Relaxed structures: P63/m Si3N4(10-10) on Fm-3m LaN(100)

4 cells of Si3N4(10-10) on 6 of LaN(100), with [1-210] along [011]; the film is strained by −1.5% and −3.4% in the plane and +1.6% along its normal. The learned potential PET-MAD placed the film on the substrate, for up to three pairs of terminations. DFT then relaxed up to 6 Å on each side of the interface, with the rest of the substrate held and the rest of the film rigid, and the same atoms of each slab alone.

The interface (54 La, 150 N and 72 Si atoms), relaxed in r2SCAN+rVV10:
276
Lattice="7.4812 0 0 0 11.2218 0 0 0 56" pbc="T T F"
La 0.002 0.002 7.375
La 3.743 0.002 7.375
La 0.002 3.743 7.375
La 3.743 3.743 7.375
La 0.002 7.484 7.375
La 3.743 7.484 7.375
N 1.864 1.858 7.468
N 5.604 1.858 7.468
N 1.864 5.598 7.468
N 5.604 5.598 7.468
N 1.864 9.339 7.468
N 5.604 9.339 7.468
N 3.737 0.003 9.82
N 7.477 0.003 9.82
N 3.737 3.743 9.82
N 7.477 3.743 9.82
N 3.737 7.484 9.82
N 7.477 7.484 9.82
La 1.873 1.87 9.901
La 5.614 1.87 9.901
La 1.873 5.611 9.901
La 5.614 5.611 9.901
La 1.873 9.352 9.901
La 5.614 9.352 9.901
La 0 0 12.496
La 3.741 0 12.496
N 1.87 1.87 12.496
N 5.611 1.87 12.496
La 0 3.741 12.496
La 3.741 3.741 12.496
N 1.87 5.611 12.496
N 5.611 5.611 12.496
La 0 7.481 12.496
La 3.741 7.481 12.496
N 1.87 9.351 12.496
N 5.611 9.351 12.496
N 0 0 15.141
N 3.741 0 15.141
La 1.87 1.87 15.141
La 5.611 1.87 15.141
N 0 3.741 15.141
N 3.741 3.741 15.141
La 1.87 5.611 15.141
La 5.611 5.611 15.141
N 0 7.481 15.141
N 3.741 7.481 15.141
La 1.87 9.351 15.141
La 5.611 9.351 15.141
La 0 0 17.786
La 3.741 0 17.786
N 1.87 1.87 17.786
N 5.611 1.87 17.786
La 0 3.741 17.786
La 3.741 3.741 17.786
N 1.87 5.611 17.786
N 5.611 5.611 17.786
La 0 7.481 17.786
La 3.741 7.481 17.786
N 1.87 9.351 17.786
N 5.611 9.351 17.786
N 0 0 20.431
N 3.741 0 20.431
La 1.87 1.87 20.431
La 5.611 1.87 20.431
N 0 3.741 20.431
N 3.741 3.741 20.431
La 1.87 5.611 20.431
La 5.611 5.611 20.431
N 0 7.481 20.431
N 3.741 7.481 20.431
La 1.87 9.351 20.431
La 5.611 9.351 20.431
La 0 0 23.076
La 3.741 0 23.076
N 1.87 1.87 23.076
N 5.611 1.87 23.076
La 0 3.741 23.076
La 3.741 3.741 23.076
N 1.87 5.611 23.076
N 5.611 5.611 23.076
La 0 7.481 23.076
La 3.741 7.481 23.076
N 1.87 9.351 23.076
N 5.611 9.351 23.076
La 1.763 1.869 25.613
N 7.398 7.482 25.606
N 7.439 3.788 25.658
La 1.779 5.638 25.664
La 5.648 5.589 25.724
N 3.86 7.483 25.704
La 1.779 9.321 25.664
La 5.648 9.372 25.724
N 7.439 11.176 25.66
N 3.799 0.02 25.794
La 5.625 1.869 25.801
N 3.799 3.725 25.794
N 1.745 1.871 27.949
N 2.065 5.779 28.024
N 2.065 9.183 28.024
La 3.8 7.48 28.132
La 3.484 0.02 28.212
La 3.485 3.719 28.211
N 5.575 1.869 28.514
La 0.197 0.026 28.663
La 0.199 3.714 28.666
N 5.56 5.282 28.742
N 5.56 9.679 28.74
La 0.46 7.48 28.898
Si 5.425 1.868 30.224
Si 5.336 4.851 30.377
Si 5.337 10.107 30.376
N 6.149 0.381 30.843
N 3.784 1.868 30.836
N 6.149 3.355 30.844
N 3.666 4.678 30.844
N 1.119 6.063 30.834
N 1.121 8.894 30.834
N 3.667 10.279 30.845
N 1.349 0.458 30.857
N 1.349 3.277 30.857
N 3.531 7.479 30.917
Si 2.688 5.999 31.403
N 5.923 6.079 31.433
N 5.925 8.876 31.428
Si 2.689 8.959 31.403
Si 2.901 0.495 31.456
Si 2.901 3.24 31.455
Si 5.102 7.478 31.457
Si 0.069 0.46 31.927
Si 0.069 3.276 31.928
Si 0.045 6.06 32.099
Si 0.046 8.896 32.098
N 7.428 1.867 32.906
N 0.065 4.626 32.996
N 0.075 7.479 33.047
N 0.064 10.331 32.995
N 2.946 0.475 33.213
N 2.946 3.261 33.213
N 2.871 6.066 33.178
N 2.872 8.892 33.178
Si 2.872 1.868 34.213
Si 2.864 4.665 34.199
Si 2.839 7.479 34.183
Si 2.864 10.293 34.199
Si 7.383 1.868 34.627
Si 7.402 4.653 34.691
Si 7.404 7.479 34.738
Si 7.402 10.305 34.691
N 6.577 0.476 35.182
N 6.577 3.259 35.182
N 6.587 6.064 35.196
N 4.215 7.477 35.249
N 6.587 8.893 35.196
N 1.503 1.871 35.27
N 4.197 1.866 35.316
N 1.522 4.676 35.293
N 4.206 4.676 35.288
N 1.528 7.482 35.304
N 1.522 10.288 35.293
N 4.206 10.278 35.289
Si 5.006 0.463 35.847
Si 5.006 3.268 35.847
Si 5.006 6.074 35.847
Si 5.006 8.879 35.847
Si 1.708 1.876 37.004
Si 1.708 4.681 37.004
Si 1.708 7.487 37.004
Si 1.708 10.292 37.004
N 2.519 0.473 37.53
N 2.519 3.279 37.53
N 2.519 6.084 37.53
N 2.519 8.89 37.53
N 5.224 0.468 37.559
N 5.224 3.274 37.559
N 5.224 6.079 37.559
N 5.224 8.884 37.559
N 0.154 1.875 37.737
N 0.154 4.68 37.737
N 0.154 7.486 37.737
N 0.154 10.291 37.737
Si 6.804 0.472 38.227
Si 6.804 3.278 38.227
Si 6.804 6.083 38.227
Si 6.804 8.889 38.227
Si 3.861 0.47 38.606
Si 3.861 3.276 38.606
Si 3.861 6.081 38.606
Si 3.861 8.886 38.606
N 3.822 1.873 39.586
N 3.822 4.678 39.586
N 3.822 7.484 39.586
N 3.822 10.289 39.586
N 6.638 0.466 39.95
N 6.638 3.271 39.95
N 6.638 6.077 39.95
N 6.638 8.882 39.95
Si 6.595 1.869 40.93
Si 6.595 4.675 40.93
Si 6.595 7.48 40.93
Si 6.595 10.286 40.93
Si 3.651 1.868 41.309
Si 3.651 4.674 41.309
Si 3.651 7.479 41.309
Si 3.651 10.285 41.309
N 2.818 0.467 41.796
N 2.818 3.272 41.796
N 2.818 6.077 41.796
N 2.818 8.883 41.796
N 0.455 1.866 42.006
N 5.232 1.874 41.977
N 0.455 4.671 42.006
N 5.232 4.68 41.977
N 0.455 7.477 42.006
N 5.232 7.485 41.977
N 0.455 10.282 42.006
N 5.232 10.291 41.977
Si 1.265 0.463 42.532
Si 1.265 3.268 42.532
Si 1.265 6.074 42.532
Si 1.265 8.879 42.532
Si 5.449 1.876 43.689
Si 5.449 4.681 43.689
Si 5.449 7.487 43.689
Si 5.449 10.292 43.689
N 6.259 0.472 44.204
N 6.259 3.278 44.204
N 6.259 6.083 44.204
N 6.259 8.889 44.204
N 1.488 0.469 44.254
N 1.488 3.275 44.254
N 1.488 6.08 44.254
N 1.488 8.886 44.254
N 3.903 1.873 44.433
N 3.903 4.679 44.433
N 3.903 7.484 44.433
N 3.903 10.29 44.433
Si 3.073 0.47 44.914
Si 3.073 3.276 44.914
Si 3.073 6.081 44.914
Si 3.073 8.887 44.914
Si 0.109 0.47 45.278
Si 0.109 3.276 45.278
Si 0.109 6.081 45.278
Si 0.109 8.886 45.278
N 0.038 1.873 46.255
N 0.038 4.678 46.255
N 0.038 7.484 46.255
N 0.038 10.289 46.255
N 2.962 0.471 46.652
N 2.962 3.277 46.652
N 2.962 6.082 46.652
N 2.962 8.887 46.652
Si 2.683 1.874 47.631
Si 2.683 4.679 47.631
Si 2.683 7.485 47.631
Si 2.683 10.29 47.631
Si 0.031 1.873 48.003
Si 0.031 4.679 48.003
Si 0.031 7.484 48.003
Si 0.031 10.29 48.003
N 6.582 0.471 48.455
N 6.582 3.276 48.455
N 6.582 6.082 48.455
N 6.582 8.887 48.455
Si 4.988 0.471 48.658
N 1.481 1.883 48.716
N 4.154 1.874 48.691
Si 4.988 3.276 48.658
N 1.481 4.689 48.716
N 4.154 4.679 48.691
Si 4.988 6.082 48.658
N 1.481 7.494 48.716
N 4.154 7.485 48.691
Si 4.988 8.887 48.658
N 1.481 10.3 48.716
N 4.154 10.29 48.691

The strained slab of P63/m Si3N4(10-10) alone (96 N and 72 Si atoms), relaxed in r2SCAN+rVV10:
168
Lattice="7.4812 0 0 0 11.2218 0 0 0 32" pbc="T T F"
N 6.524 0.457 6.965
N 6.524 3.275 6.965
Si 5.686 4.672 7.036
N 6.524 6.068 6.965
N 6.524 8.886 6.965
Si 5.686 10.283 7.035
N 1.788 0.495 7.057
N 1.789 3.238 7.057
N 1.788 6.106 7.057
N 1.788 8.848 7.057
N 4.133 4.672 7.493
N 4.132 10.283 7.493
N 4.222 1.866 7.648
Si 5.875 1.866 7.611
N 4.222 7.477 7.648
Si 5.875 7.477 7.611
Si 3.192 0.48 7.855
Si 3.192 3.253 7.855
Si 3.192 6.091 7.855
Si 3.192 8.864 7.855
Si 0.5 0.413 8.003
Si 0.5 3.32 8.003
Si 0.5 6.023 8.003
Si 0.5 8.931 8.003
N 7.353 1.866 8.942
N 7.353 7.477 8.942
N 0.191 4.671 9.071
N 0.191 10.282 9.071
N 2.944 0.459 9.586
N 2.945 3.275 9.586
N 2.944 6.07 9.586
N 2.945 8.886 9.586
Si 2.865 1.867 10.524
Si 2.85 4.672 10.535
Si 2.865 7.478 10.524
Si 2.85 10.283 10.535
Si 7.346 1.867 10.775
Si 7.397 4.672 10.785
Si 7.346 7.478 10.775
Si 7.397 10.283 10.785
N 6.516 0.458 11.246
N 6.516 3.275 11.246
N 6.516 6.069 11.246
N 6.516 8.886 11.246
N 1.439 1.869 11.491
N 1.459 4.675 11.539
N 1.439 7.48 11.491
N 1.459 10.286 11.539
N 4.175 1.865 11.618
N 4.173 4.671 11.62
N 4.175 7.476 11.618
N 4.173 10.282 11.62
Si 5.002 0.462 12.08
Si 5.002 3.267 12.08
Si 5.002 6.073 12.08
Si 5.002 8.878 12.08
Si 1.704 1.875 13.237
Si 1.704 4.68 13.237
Si 1.704 7.486 13.237
Si 1.704 10.291 13.237
N 2.515 0.473 13.762
N 5.22 0.467 13.791
N 2.515 3.278 13.762
N 5.22 3.273 13.791
N 2.515 6.083 13.762
N 5.22 6.078 13.791
N 2.515 8.889 13.762
N 5.22 8.884 13.791
N 0.15 1.874 13.969
N 0.15 4.68 13.969
N 0.15 7.485 13.969
N 0.15 10.29 13.969
Si 6.8 0.471 14.46
Si 6.8 3.277 14.46
Si 6.8 6.082 14.46
Si 6.8 8.888 14.46
Si 3.857 0.469 14.839
Si 3.857 3.275 14.839
Si 3.857 6.08 14.839
Si 3.857 8.886 14.839
N 3.817 1.872 15.819
N 3.817 4.678 15.819
N 3.817 7.483 15.819
N 3.817 10.288 15.819
N 6.634 0.465 16.183
N 6.634 3.27 16.183
N 6.634 6.076 16.183
N 6.634 8.881 16.183
Si 6.591 1.868 17.163
Si 6.591 4.674 17.163
Si 6.591 7.479 17.163
Si 6.591 10.285 17.163
Si 3.647 1.867 17.542
Si 3.647 4.673 17.542
Si 3.647 7.478 17.542
Si 3.647 10.284 17.542
N 2.814 0.466 18.029
N 2.814 3.271 18.029
N 2.814 6.077 18.029
N 2.814 8.882 18.029
N 0.451 1.865 18.239
N 5.228 1.873 18.209
N 0.451 4.67 18.239
N 5.228 4.679 18.209
N 0.451 7.476 18.239
N 5.228 7.484 18.209
N 0.451 10.281 18.239
N 5.228 10.29 18.209
Si 1.261 0.462 18.765
Si 1.261 3.267 18.765
Si 1.261 6.073 18.765
Si 1.261 8.878 18.765
Si 5.445 1.875 19.922
Si 5.445 4.68 19.922
Si 5.445 7.486 19.922
Si 5.445 10.291 19.922
N 6.254 0.472 20.437
N 6.254 3.277 20.437
N 6.254 6.082 20.437
N 6.254 8.888 20.437
N 1.484 0.469 20.486
N 1.484 3.274 20.486
N 1.484 6.079 20.486
N 1.484 8.885 20.486
N 3.899 1.873 20.666
N 3.899 4.678 20.666
N 3.899 7.484 20.666
N 3.899 10.289 20.666
Si 3.069 0.469 21.147
Si 3.069 3.275 21.147
Si 3.069 6.08 21.147
Si 3.069 8.886 21.147
Si 0.104 0.469 21.511
Si 0.104 3.275 21.511
Si 0.104 6.08 21.511
Si 0.104 8.886 21.511
N 0.034 1.872 22.488
N 0.034 4.677 22.488
N 0.034 7.483 22.488
N 0.034 10.288 22.488
N 2.958 0.47 22.885
N 2.958 3.276 22.885
N 2.958 6.081 22.885
N 2.958 8.887 22.885
Si 2.678 1.873 23.863
Si 2.678 4.678 23.863
Si 2.678 7.484 23.863
Si 2.678 10.289 23.863
Si 0.026 1.873 24.235
Si 0.026 4.678 24.235
Si 0.026 7.484 24.235
Si 0.026 10.289 24.235
N 6.578 0.47 24.688
N 6.578 3.276 24.688
N 6.578 6.081 24.688
N 6.578 8.886 24.688
Si 4.984 0.47 24.891
N 1.476 1.882 24.949
N 4.15 1.873 24.924
Si 4.984 3.275 24.891
N 1.476 4.688 24.949
N 4.15 4.678 24.924
Si 4.984 6.081 24.891
N 1.476 7.493 24.949
N 4.15 7.484 24.924
Si 4.984 8.886 24.891
N 1.476 10.299 24.949
N 4.15 10.289 24.924
